Relaxed structures from a DFT study of perovskite SrTiO3 with 1 Zr for Ti in 4 formula units; (001) film at -1% biaxial strain

They can include metastable forms, forms that only their symmetry keeps from distorting, and reference structures, such as a clean host or a free molecule. Many lattices were held, and may come from another functional. Learned potentials proposed many of the starting structures, and made any amorphous part.

A crystal, started in the perovskite structure (12 O, 4 Sr, 3 Ti and 1 Zr atoms), relaxed in PBEsol while clamped as a (001) film:
20
Lattice="3.9078 3.9078 0 3.9078 -3.9078 0 -0.0093 -0.0084 -8.0132" pbc="T T T"
O 1.966 1.891 -7.975
Ti 5.829 -1.967 -6.109
O 3.933 -2.384 -6.022
O 5.408 -0.084 -6.013
Zr 5.826 1.941 -5.997
O 2.319 0.049 -5.922
O 3.8 2.343 -5.913
Sr 3.891 -3.895 -3.942
O 5.76 -1.93 -3.926
Sr 3.892 0.002 -3.943
O 5.872 1.882 -3.908
Ti 5.854 -1.938 -2.081
Ti 1.947 -1.936 -1.989
O 1.771 -0.019 -2.006
O 3.86 1.794 -2.019
O 3.864 -1.837 -1.909
O 5.954 -0.023 -1.921
Sr 3.883 0.006 -0.082
Sr 7.794 -0.007 -0.082
O 5.76 1.982 -0.039

A crystal, started in the perovskite structure (12 O, 4 Sr, 3 Ti and 1 Zr atoms), relaxed in LDA while clamped as a (001) film:
20
Lattice="3.8691 3.8691 0 3.8691 -3.8691 0 -0.002 -0.0018 -7.9436" pbc="T T T"
O 5.778 -1.949 -7.916
Ti 5.772 -1.943 -6.04
O 3.904 -2.379 -5.927
O 5.336 -0.076 -5.926
O 2.337 0.058 -5.915
Zr 5.772 1.926 -5.942
O 3.769 2.361 -5.915
O 5.765 -1.938 -3.905
Sr 3.84 -0.008 -3.897
Sr 7.708 -0.006 -3.897
O 5.778 1.92 -3.876
Ti 5.775 -1.94 -2.051
O 1.743 -0.007 -1.956
O 3.836 1.766 -1.957
Ti 5.775 1.929 -1.969
O 3.839 -1.783 -1.945
O 5.932 -0.01 -1.946
Sr 3.839 -0.006 -0.077
Sr 7.709 -0.008 -0.077
O 5.765 1.932 -0.042
